Relaxed structures from a DFT study of Cl substituting for Ti at the metastable form of the coincidence interface of C54 TiSi2(001) with N-terminated TiN(111)

They can include metastable forms and reference structures, such as a clean host or a free molecule. Learned potentials proposed many of the starting structures, and made any amorphous part.

A slab (N76Si80Ti97, net moment 2.7 μB), relaxed in r2SCAN with the first 59 atoms held:
253
Lattice="11.873 4.1324 0 2.3153 12.3972 0 0 0 33.23" pbc="T T F"
Ti 6.681 12.847 12.448
Ti 1.513 0.639 12.522
Ti 5.979 2.877 12.541
Ti 7.616 5.262 12.514
Ti 4.733 5.464 12.549
Ti 12.098 7.407 12.549
Ti 9.21 7.651 12.517
Ti 6.356 7.856 12.505
Ti 3.435 8.077 12.505
Ti 7.928 10.238 12.548
Ti 5.11 10.427 12.481
Ti 3.102 3.053 12.57
Ti 10.534 5.026 12.566
Ti 1.791 5.681 12.616
Ti 10.799 10.035 12.579
Ti 2.23 10.663 12.608
Ti 12.423 12.433 12.615
Ti 9.538 12.677 12.582
Ti 11.206 15.053 12.567
N 4.486 2.087 13.59
N 1.609 2.26 13.645
N 10.602 6.675 13.614
N 7.726 6.929 13.596
N 1.984 7.333 13.628
N 6.113 4.529 13.705
N 6.452 9.472 13.668
N 5.291 12.108 13.702
N 9.004 4.4 13.827
N 9.258 9.31 13.815
N 3.703 9.65 13.781
N 10.833 11.763 13.75
N 7.948 11.984 13.769
N 2.391 12.278 13.806
N 9.711 14.342 13.759
N 12.093 9.033 13.856
N 12.606 14.183 13.867
N 3.217 4.712 14.22
N 4.814 7.095 14.188
Si 4.128 8.533 15.147
Ti 4.155 11.219 15.131
Si 6.618 12.36 15.052
Ti 9.077 11.016 15.167
Si 8.97 5.514 15.3
Ti 6.744 7.011 15.324
Ti 11.276 15.274 15.314
Si 1.839 1.852 15.378
Ti 4.311 2.91 15.352
Si 6.627 4.293 15.409
Si 4.253 5.746 15.351
Ti 11.431 7.12 15.373
Si 9.136 8.355 15.383
Si 6.536 9.832 15.397
Si 11.361 12.067 15.446
Si 13.204 13.62 15.448
Si 9.004 14.188 15.393
Si 11.645 4.557 15.455
Ti 1.834 7.019 15.526
Si 11.561 9.672 15.485
Si 1.997 4.238 15.583
N 4.491 2.131 6.512
N 1.605 2.349 6.52
N 8.991 4.295 6.523
N 6.106 4.515 6.523
N 3.221 4.738 6.531
N 10.604 6.694 6.522
N 7.722 6.906 6.512
N 4.834 7.121 6.518
N 1.953 7.342 6.543
N 12.216 9.093 6.538
N 9.342 9.304 6.518
N 6.455 9.516 6.503
N 3.565 9.731 6.517
N 10.959 11.694 6.539
N 8.079 11.915 6.509
N 5.187 12.133 6.5
N 2.306 12.348 6.519
N 12.568 14.083 6.536
N 9.697 14.304 6.526
Ti 2.986 1.401 7.331
Ti 11.98 5.747 7.349
Ti 9.099 5.963 7.343
Ti 6.217 6.186 7.342
Ti 7.836 8.576 7.332
Ti 4.95 8.792 7.333
Ti 9.449 10.969 7.347
Ti 6.569 11.187 7.317
Ti 3.688 11.4 7.332
Ti 8.185 13.583 7.337
Ti 7.483 3.575 7.351
Ti 4.6 3.794 7.351
Ti 1.72 4.01 7.361
Ti 3.333 6.402 7.364
Ti 10.716 8.356 7.354
Ti 2.07 9.008 7.37
Ti 12.329 10.751 7.383
Ti 11.066 13.358 7.368
Ti 12.681 15.75 7.356
N 1.493 0.676 8.874
N 5.997 2.849 8.876
N 3.105 3.077 8.881
N 10.494 5.024 8.887
N 7.62 5.236 8.88
N 4.72 5.457 8.894
N 1.838 5.676 8.906
N 12.101 7.426 8.886
N 9.221 7.636 8.881
N 6.334 7.841 8.867
N 3.452 8.063 8.886
N 10.834 10.031 8.911
N 7.962 10.245 8.868
N 5.069 10.464 8.858
N 2.19 10.673 8.89
N 12.447 12.419 8.912
N 9.579 12.639 8.891
N 6.692 12.862 8.865
N 11.199 15.027 8.9
Ti 4.495 2.157 10.019
Ti 1.605 2.348 10.042
Ti 9 4.295 10.035
Ti 10.609 6.686 10.038
Ti 7.711 6.893 10.024
Ti 4.83 7.116 10.024
Ti 9.338 9.3 10.03
Ti 6.451 9.513 10.017
Ti 3.571 9.724 10.036
Ti 8.079 11.912 10.008
Ti 5.183 12.124 9.986
Ti 9.697 14.315 10.037
Ti 6.108 4.52 10.07
Ti 3.227 4.74 10.069
Ti 1.955 7.326 10.096
Ti 12.221 9.088 10.064
Ti 10.96 11.697 10.091
Ti 2.311 12.333 10.059
Ti 12.584 14.076 10.069
N 6.578 11.177 11.229
N 2.992 1.411 11.26
N 7.504 3.576 11.299
N 4.599 3.806 11.309
N 1.727 4.014 11.32
N 12.001 5.738 11.29
N 9.12 5.966 11.294
N 6.206 6.177 11.291
N 3.331 6.391 11.328
N 10.718 8.375 11.299
N 7.827 8.576 11.268
N 4.96 8.772 11.256
N 2.068 9.005 11.328
N 9.433 10.984 11.323
N 3.706 11.385 11.295
N 11.063 13.375 11.332
N 8.192 13.595 11.264
N 12.706 15.745 11.328
N 12.322 10.753 11.353
Ti 3.025 9.071 17.384
Ti 7.82 9.077 17.434
Si 7.785 11.81 17.419
Ti 10.167 13.197 17.433
Ti 5.478 13.251 17.378
Si 7.785 3.542 17.54
Ti 5.462 4.99 17.476
Ti 10.214 4.956 17.464
Si 7.914 6.373 17.547
Si 5.429 7.722 17.486
Si 10.209 10.431 17.539
Si 5.456 10.582 17.476
Si 3.005 11.794 17.475
Si 12.572 14.677 17.524
Si 5.507 2.24 17.574
Si 0.787 2.263 17.622
Si 3.12 3.591 17.592
Si 3.15 6.335 17.555
Si 10.183 7.664 17.587
Ti 12.63 9.09 17.648
Si 12.511 11.764 17.696
Si 3.129 2.189 19.64
Si 5.444 3.572 19.647
Si 10.162 3.587 19.646
Si 5.516 6.378 19.612
Si 3.029 7.737 19.612
Si 7.826 7.702 19.629
Ti 5.448 9.119 19.604
Si 3.115 10.479 19.595
Si 7.873 10.494 19.594
Si 10.147 11.814 19.647
Si 5.39 11.855 19.598
Ti 7.811 13.205 19.648
Si 10.219 14.594 19.636
Ti 0.728 0.796 19.678
Si 0.689 3.548 19.73
Ti 3.102 4.977 19.695
Ti 7.839 4.952 19.669
Si 10.257 6.329 19.667
Ti 10.212 9.081 19.706
Ti 12.554 13.254 19.684
Si 12.6 10.485 19.757
Ti 4.254 7.022 21.704
Si 6.672 8.403 21.724
Ti 6.626 11.153 21.73
Ti 13.757 15.295 21.715
Si 4.274 1.534 21.775
Ti 1.93 2.888 21.803
Ti 6.678 2.899 21.762
Si 4.318 4.247 21.806
Si 9.062 4.259 21.779
Si 1.882 5.647 21.842
Si 6.617 5.647 21.791
Si 11.408 5.633 21.834
Ti 9.044 7.049 21.791
Si 1.916 8.422 21.816
Si 4.246 9.81 21.76
Si 8.964 9.777 21.822
Ti 11.353 11.16 21.843
Si 4.287 12.547 21.835
Si 9.059 12.565 21.818
Si 11.402 8.427 21.867
Si 11.32 13.877 21.851
Si 4.31 8.379 23.739
Si 4.3 5.664 23.8
Si 6.787 9.719 23.827
Si 6.671 12.545 23.848
Si 13.694 14.009 23.83
Si 1.994 1.531 23.926
Si 11.428 4.195 23.869
Si 1.771 4.301 23.889
Si 6.613 4.314 23.937
Si 9.103 5.655 23.854
Si 8.908 8.426 23.946
Ti 4.277 2.944 24.039
Ti 11.396 6.99 24.035
Ti 1.997 7.055 24.027
Ti 6.632 7.051 23.956
Si 11.587 9.736 23.971
Ti 4.334 11.142 24.021
Ti 8.981 11.154 24.05
Si 11.608 12.449 24.014
Si 8.769 13.938 23.954
Ti 11.359 15.289 23.997
Si 2.948 4.912 25.742
Si 3.108 8.995 25.674
Si 10.095 13.043 25.689
Si 0.799 0.681 25.801
Si 5.566 8.834 25.781
Si 10.112 9.387 25.774
Si 7.803 5.509 25.897
Si 6.673 11.02 25.862
Ti 10.133 4.652 25.981
Ti 5.389 5.391 25.965
Ti 5.634 13.325 26
Ti 12.53 13.881 26.013
Ti 6.84 3.011 26.098
Si 9.704 7.123 26.072
Si 4.342 3.183 26.717

A slab (ClN76Si80Ti96, net moment 1.4 μB), relaxed in r2SCAN with the first 59 atoms held:
253
Lattice="11.873 4.1324 0 2.3153 12.3972 0 0 0 33.23" pbc="T T F"
Ti 6.681 12.847 12.448
Ti 1.513 0.639 12.522
Ti 5.979 2.877 12.541
Ti 7.616 5.262 12.514
Ti 4.733 5.464 12.549
Ti 12.098 7.407 12.549
Ti 9.21 7.651 12.517
Ti 6.356 7.856 12.505
Ti 3.435 8.077 12.505
Ti 7.928 10.238 12.548
Ti 5.11 10.427 12.481
Ti 3.102 3.053 12.57
Ti 10.534 5.026 12.566
Ti 1.791 5.681 12.616
Ti 10.799 10.035 12.579
Ti 2.23 10.663 12.608
Ti 12.423 12.433 12.615
Ti 9.538 12.677 12.582
Ti 11.206 15.053 12.567
N 4.486 2.087 13.59
N 1.609 2.26 13.645
N 10.602 6.675 13.614
N 7.726 6.929 13.596
N 1.984 7.333 13.628
N 6.113 4.529 13.705
N 6.452 9.472 13.668
N 5.291 12.108 13.702
N 9.004 4.4 13.827
N 9.258 9.31 13.815
N 3.703 9.65 13.781
N 10.833 11.763 13.75
N 7.948 11.984 13.769
N 2.391 12.278 13.806
N 9.711 14.342 13.759
N 12.093 9.033 13.856
N 12.606 14.183 13.867
N 3.217 4.712 14.22
N 4.814 7.095 14.188
Si 4.128 8.533 15.147
Ti 4.155 11.219 15.131
Si 6.618 12.36 15.052
Ti 9.077 11.016 15.167
Si 8.97 5.514 15.3
Ti 6.744 7.011 15.324
Ti 11.276 15.274 15.314
Si 1.839 1.852 15.378
Ti 4.311 2.91 15.352
Si 6.627 4.293 15.409
Si 4.253 5.746 15.351
Ti 11.431 7.12 15.373
Si 9.136 8.355 15.383
Si 6.536 9.832 15.397
Si 11.361 12.067 15.446
Si 13.204 13.62 15.448
Si 9.004 14.188 15.393
Si 11.645 4.557 15.455
Ti 1.834 7.019 15.526
Si 11.561 9.672 15.485
Si 1.997 4.238 15.583
N 4.492 2.131 6.512
N 1.606 2.35 6.52
N 8.991 4.295 6.523
N 6.107 4.516 6.523
N 3.222 4.738 6.53
N 10.604 6.694 6.522
N 7.722 6.906 6.512
N 4.834 7.121 6.518
N 1.954 7.342 6.543
N 12.217 9.093 6.538
N 9.342 9.304 6.518
N 6.456 9.517 6.503
N 3.566 9.732 6.517
N 10.96 11.694 6.539
N 8.079 11.915 6.509
N 5.188 12.133 6.5
N 2.306 12.348 6.519
N 12.568 14.083 6.536
N 9.697 14.304 6.526
Ti 2.987 1.401 7.331
Ti 11.981 5.747 7.349
Ti 9.1 5.964 7.343
Ti 6.218 6.186 7.342
Ti 7.836 8.576 7.332
Ti 4.951 8.792 7.333
Ti 9.45 10.969 7.347
Ti 6.569 11.188 7.317
Ti 3.688 11.401 7.332
Ti 8.185 13.583 7.337
Ti 7.484 3.575 7.351
Ti 4.6 3.794 7.351
Ti 1.721 4.011 7.361
Ti 3.334 6.402 7.363
Ti 10.717 8.356 7.354
Ti 2.071 9.008 7.37
Ti 12.33 10.752 7.383
Ti 11.067 13.358 7.368
Ti 12.682 15.75 7.356
N 1.493 0.676 8.874
N 5.998 2.849 8.876
N 3.106 3.077 8.881
N 10.494 5.024 8.887
N 7.62 5.236 8.88
N 4.721 5.457 8.894
N 1.838 5.677 8.906
N 12.101 7.426 8.886
N 9.222 7.636 8.881
N 6.335 7.842 8.867
N 3.453 8.063 8.886
N 10.834 10.031 8.91
N 7.962 10.245 8.868
N 5.069 10.464 8.857
N 2.19 10.673 8.89
N 12.447 12.419 8.912
N 9.579 12.639 8.891
N 6.693 12.863 8.865
N 11.199 15.027 8.9
Ti 4.495 2.157 10.019
Ti 1.605 2.348 10.042
Ti 9 4.295 10.035
Ti 10.61 6.686 10.037
Ti 7.711 6.893 10.024
Ti 4.83 7.116 10.024
Ti 9.339 9.3 10.03
Ti 6.451 9.513 10.017
Ti 3.571 9.724 10.036
Ti 8.079 11.912 10.008
Ti 5.183 12.124 9.986
Ti 9.697 14.315 10.037
Ti 6.108 4.52 10.07
Ti 3.227 4.74 10.069
Ti 1.956 7.326 10.096
Ti 12.222 9.088 10.064
Ti 10.96 11.698 10.091
Ti 2.311 12.333 10.059
Ti 12.584 14.076 10.069
N 6.578 11.177 11.229
N 2.993 1.411 11.26
N 7.504 3.576 11.299
N 4.599 3.806 11.309
N 1.727 4.014 11.32
N 12.001 5.738 11.29
N 9.12 5.966 11.294
N 6.207 6.177 11.291
N 3.331 6.391 11.328
N 10.719 8.376 11.298
N 7.827 8.576 11.267
N 4.96 8.772 11.256
N 2.069 9.005 11.328
N 9.433 10.984 11.323
N 3.706 11.385 11.295
N 11.064 13.375 11.332
N 8.193 13.595 11.264
N 12.707 15.745 11.328
N 12.322 10.753 11.353
Ti 3.025 9.069 17.385
Ti 7.817 9.078 17.431
Si 7.786 11.815 17.411
Ti 10.17 13.202 17.434
Ti 5.472 13.251 17.38
Si 7.795 3.54 17.549
Ti 5.461 4.988 17.478
Ti 10.217 4.953 17.474
Si 5.43 7.713 17.485
Si 10.206 10.436 17.527
Si 5.444 10.574 17.472
Si 3 11.786 17.471
Si 12.573 14.674 17.533
Si 5.498 2.245 17.576
Si 0.786 2.27 17.612
Si 3.117 3.587 17.602
Si 3.153 6.337 17.563
Si 7.911 6.38 17.551
Si 10.189 7.662 17.581
Ti 12.631 9.088 17.64
Si 12.51 11.757 17.702
Ti 0.721 0.804 19.649
Si 3.134 2.177 19.647
Si 5.52 6.365 19.613
Si 3.017 7.737 19.633
Si 7.82 7.717 19.636
Ti 5.439 9.109 19.596
Si 3.08 10.475 19.606
Si 7.84 10.5 19.582
Si 5.389 11.849 19.588
Si 10.161 11.826 19.627
Ti 7.808 13.204 19.635
Si 0.714 3.554 19.729
Si 5.468 3.574 19.659
Si 10.178 3.575 19.675
Ti 3.096 4.981 19.711
Ti 7.86 4.957 19.67
Si 10.268 6.338 19.668
Ti 10.232 9.092 19.683
Ti 12.563 13.242 19.692
Si 10.222 14.595 19.65
Si 12.658 10.47 19.767
Ti 4.307 7.03 21.708
Si 4.201 9.771 21.691
Si 8.969 9.823 21.746
Ti 6.622 11.174 21.749
Si 4.287 12.563 21.735
Ti 1.958 2.911 21.812
Ti 6.682 2.896 21.8
Si 4.339 4.277 21.774
Si 9.068 4.271 21.804
Si 6.621 5.615 21.808
Si 11.393 5.624 21.827
Ti 9.026 7.046 21.767
Si 11.418 8.406 21.834
Si 6.69 8.454 21.75
Ti 11.35 11.122 21.793
Si 9.057 12.562 21.793
Si 6.604 13.864 21.813
Ti 13.747 15.274 21.811
Si 1.886 8.302 21.889
Si 11.351 13.85 21.852
Si 1.929 5.715 21.986
Si 4.57 8.489 23.735
Si 4.28 5.682 23.841
Si 8.781 8.55 23.817
Ti 4.256 11.148 23.837
Si 1.934 1.44 23.89
Ti 4.331 2.933 23.914
Si 9.005 5.596 23.903
Ti 6.672 7.037 23.943
Si 11.712 9.7 23.916
Ti 9.066 11.154 23.933
Si 11.727 12.393 23.913
Si 11.444 4.28 23.967
Si 6.759 4.352 24.024
Ti 11.259 7.08 23.987
Si 6.643 9.818 24.009
Si 6.71 12.504 24.016
Si 8.847 13.89 23.958
Si 13.69 13.957 23.962
Ti 11.383 15.273 23.977
Si 1.821 4.117 24.066
Si 10.1 9.199 25.644
Si 10.122 12.884 25.629
Si 3.413 9.369 25.728
Si 8.757 7.148 25.808
Si 4.683 7.291 25.802
Si 1.007 2.301 25.972
Ti 5.221 4.895 25.994
Ti 10.516 5.364 26.04
Si 5.555 10.642 26.007
Ti 5.328 13.184 26.045
Ti 7.468 2.974 26.143
Si 3.022 3.61 26.191
Ti 12.687 12.974 26.183
Si 5.038 2.243 26.407
Si 12.496 15.384 26.417
Cl 12.817 11.437 27.799

A slab (ClN76Si80Ti96, net moment 0.7 μB), relaxed in r2SCAN with the first 59 atoms held:
253
Lattice="11.873 4.1324 0 2.3153 12.3972 0 0 0 33.23" pbc="T T F"
Ti 6.681 12.847 12.448
Ti 1.513 0.639 12.522
Ti 5.979 2.877 12.541
Ti 7.616 5.262 12.514
Ti 4.733 5.464 12.549
Ti 12.098 7.407 12.549
Ti 9.21 7.651 12.517
Ti 6.356 7.856 12.505
Ti 3.435 8.077 12.505
Ti 7.928 10.238 12.548
Ti 5.11 10.427 12.481
Ti 3.102 3.053 12.57
Ti 10.534 5.026 12.566
Ti 1.791 5.681 12.616
Ti 10.799 10.035 12.579
Ti 2.23 10.663 12.608
Ti 12.423 12.433 12.615
Ti 9.538 12.677 12.582
Ti 11.206 15.053 12.567
N 4.486 2.087 13.59
N 1.609 2.26 13.645
N 10.602 6.675 13.614
N 7.726 6.929 13.596
N 1.984 7.333 13.628
N 6.113 4.529 13.705
N 6.452 9.472 13.668
N 5.291 12.108 13.702
N 9.004 4.4 13.827
N 9.258 9.31 13.815
N 3.703 9.65 13.781
N 10.833 11.763 13.75
N 7.948 11.984 13.769
N 2.391 12.278 13.806
N 9.711 14.342 13.759
N 12.093 9.033 13.856
N 12.606 14.183 13.867
N 3.217 4.712 14.22
N 4.814 7.095 14.188
Si 4.128 8.533 15.147
Ti 4.155 11.219 15.131
Si 6.618 12.36 15.052
Ti 9.077 11.016 15.167
Si 8.97 5.514 15.3
Ti 6.744 7.011 15.324
Ti 11.276 15.274 15.314
Si 1.839 1.852 15.378
Ti 4.311 2.91 15.352
Si 6.627 4.293 15.409
Si 4.253 5.746 15.351
Ti 11.431 7.12 15.373
Si 9.136 8.355 15.383
Si 6.536 9.832 15.397
Si 11.361 12.067 15.446
Si 13.204 13.62 15.448
Si 9.004 14.188 15.393
Si 11.645 4.557 15.455
Ti 1.834 7.019 15.526
Si 11.561 9.672 15.485
Si 1.997 4.238 15.583
N 4.492 2.131 6.512
N 1.606 2.35 6.52
N 8.991 4.295 6.523
N 6.107 4.516 6.523
N 3.222 4.738 6.531
N 10.604 6.695 6.522
N 7.722 6.906 6.512
N 4.834 7.121 6.518
N 1.954 7.342 6.543
N 12.217 9.093 6.538
N 9.342 9.304 6.518
N 6.456 9.517 6.503
N 3.566 9.732 6.517
N 10.96 11.694 6.539
N 8.079 11.915 6.509
N 5.188 12.133 6.5
N 2.307 12.348 6.519
N 12.568 14.083 6.536
N 9.697 14.304 6.526
Ti 2.987 1.401 7.331
Ti 11.981 5.747 7.349
Ti 9.1 5.964 7.343
Ti 6.218 6.186 7.342
Ti 7.836 8.576 7.332
Ti 4.951 8.792 7.333
Ti 9.45 10.969 7.347
Ti 6.569 11.188 7.318
Ti 3.688 11.401 7.332
Ti 8.185 13.583 7.337
Ti 7.484 3.576 7.351
Ti 4.6 3.795 7.351
Ti 1.721 4.011 7.361
Ti 3.334 6.402 7.364
Ti 10.717 8.356 7.354
Ti 2.071 9.008 7.37
Ti 12.33 10.752 7.383
Ti 11.067 13.358 7.369
Ti 12.682 15.75 7.356
N 1.493 0.676 8.874
N 5.998 2.849 8.876
N 3.106 3.077 8.881
N 10.495 5.024 8.887
N 7.62 5.236 8.88
N 4.72 5.457 8.894
N 1.838 5.677 8.906
N 12.101 7.426 8.886
N 9.222 7.636 8.881
N 6.335 7.842 8.867
N 3.453 8.063 8.886
N 10.834 10.031 8.911
N 7.962 10.245 8.868
N 5.07 10.464 8.858
N 2.19 10.673 8.89
N 12.447 12.419 8.912
N 9.579 12.639 8.892
N 6.693 12.863 8.865
N 11.199 15.027 8.9
Ti 4.495 2.157 10.019
Ti 1.605 2.348 10.043
Ti 9 4.295 10.035
Ti 10.61 6.686 10.038
Ti 7.711 6.893 10.024
Ti 4.83 7.116 10.024
Ti 9.339 9.3 10.03
Ti 6.45 9.513 10.016
Ti 3.571 9.724 10.036
Ti 8.079 11.912 10.008
Ti 5.183 12.124 9.986
Ti 9.697 14.315 10.037
Ti 6.108 4.52 10.07
Ti 3.227 4.74 10.069
Ti 1.956 7.326 10.096
Ti 12.222 9.088 10.064
Ti 10.96 11.697 10.091
Ti 2.311 12.333 10.059
Ti 12.584 14.076 10.069
N 6.578 11.177 11.229
N 2.993 1.411 11.26
N 7.504 3.576 11.299
N 4.599 3.806 11.309
N 1.727 4.014 11.32
N 12.001 5.738 11.29
N 9.12 5.966 11.294
N 6.207 6.177 11.291
N 3.331 6.391 11.328
N 10.718 8.375 11.299
N 7.827 8.576 11.268
N 4.96 8.772 11.256
N 2.068 9.005 11.328
N 9.433 10.984 11.323
N 3.706 11.385 11.295
N 11.063 13.375 11.333
N 8.192 13.595 11.264
N 12.706 15.745 11.328
N 12.322 10.753 11.353
Ti 3.024 9.071 17.384
Ti 7.82 9.074 17.426
Si 7.787 11.812 17.41
Ti 10.166 13.199 17.435
Ti 5.479 13.251 17.373
Si 7.786 3.542 17.546
Ti 5.462 4.988 17.477
Ti 10.214 4.953 17.468
Si 7.911 6.37 17.546
Si 5.429 7.719 17.483
Si 10.208 10.429 17.538
Si 5.449 10.575 17.469
Si 3 11.791 17.479
Si 12.574 14.674 17.53
Si 0.787 2.264 17.624
Si 5.508 2.252 17.576
Si 3.12 3.591 17.589
Si 3.15 6.336 17.556
Si 10.184 7.658 17.588
Ti 12.63 9.089 17.649
Si 12.508 11.768 17.698
Si 3.127 2.19 19.631
Si 5.518 6.375 19.608
Si 3.023 7.74 19.613
Si 7.833 7.706 19.62
Ti 5.441 9.118 19.596
Si 3.109 10.477 19.607
Si 7.866 10.491 19.57
Si 10.158 11.815 19.642
Si 5.387 11.854 19.576
Ti 7.809 13.201 19.629
Ti 0.722 0.796 19.68
Si 0.693 3.542 19.735
Si 5.446 3.571 19.663
Si 10.163 3.581 19.661
Ti 3.103 4.978 19.687
Ti 7.85 4.953 19.673
Si 10.264 6.328 19.673
Ti 10.223 9.079 19.705
Ti 12.552 13.253 19.693
Si 10.218 14.598 19.651
Si 12.605 10.486 19.757
Ti 4.264 7.021 21.693
Si 6.671 8.41 21.705
Ti 6.618 11.159 21.701
Ti 13.752 15.286 21.747
Si 4.283 1.523 21.753
Ti 1.953 2.896 21.809
Ti 6.675 2.909 21.8
Si 4.325 4.303 21.822
Si 9.069 4.258 21.807
Si 6.607 5.633 21.791
Si 1.896 5.667 21.827
Ti 9.025 7.029 21.777
Si 1.906 8.414 21.834
Si 4.245 9.786 21.766
Si 8.967 9.803 21.779
Ti 11.352 11.156 21.842
Si 4.287 12.501 21.788
Si 9.049 12.558 21.788
Si 11.394 5.64 21.86
Si 11.4 8.417 21.897
Si 11.317 13.876 21.868
Si 4.364 8.323 23.752
Si 6.784 9.752 23.782
Si 6.63 12.512 23.829
Si 1.956 1.439 23.863
Si 11.361 4.226 23.887
Si 1.763 4.355 23.901
Si 8.936 5.614 23.902
Si 4.465 5.686 23.859
Ti 6.704 7.087 23.947
Si 8.914 8.468 23.866
Si 8.724 13.87 23.922
Si 13.694 14.004 23.876
Ti 4.151 2.924 23.965
Si 6.62 4.421 24.022
Ti 2.006 7.034 24.04
Si 11.552 9.751 23.99
Ti 4.322 11.137 24.025
Ti 8.977 11.146 24.037
Si 11.548 12.441 24.002
Ti 11.34 15.248 24.039
Ti 11.402 6.997 24.115
Si 3.215 4.93 25.692
Si 3.203 8.982 25.667
Si 10.076 13.184 25.737
Si 5.631 8.899 25.751
Si 10.101 9.249 25.759
Si 0.767 0.589 25.855
Si 1.686 2.943 25.9
Si 9.109 7.087 25.892
Si 6.654 11.065 25.857
Ti 6.206 2.902 26.013
Ti 10.067 4.746 25.988
Ti 5.709 13.432 26.022
Ti 12.63 13.434 26.026
Si 10.945 15.149 26.76
Cl 4.802 1.966 27.748
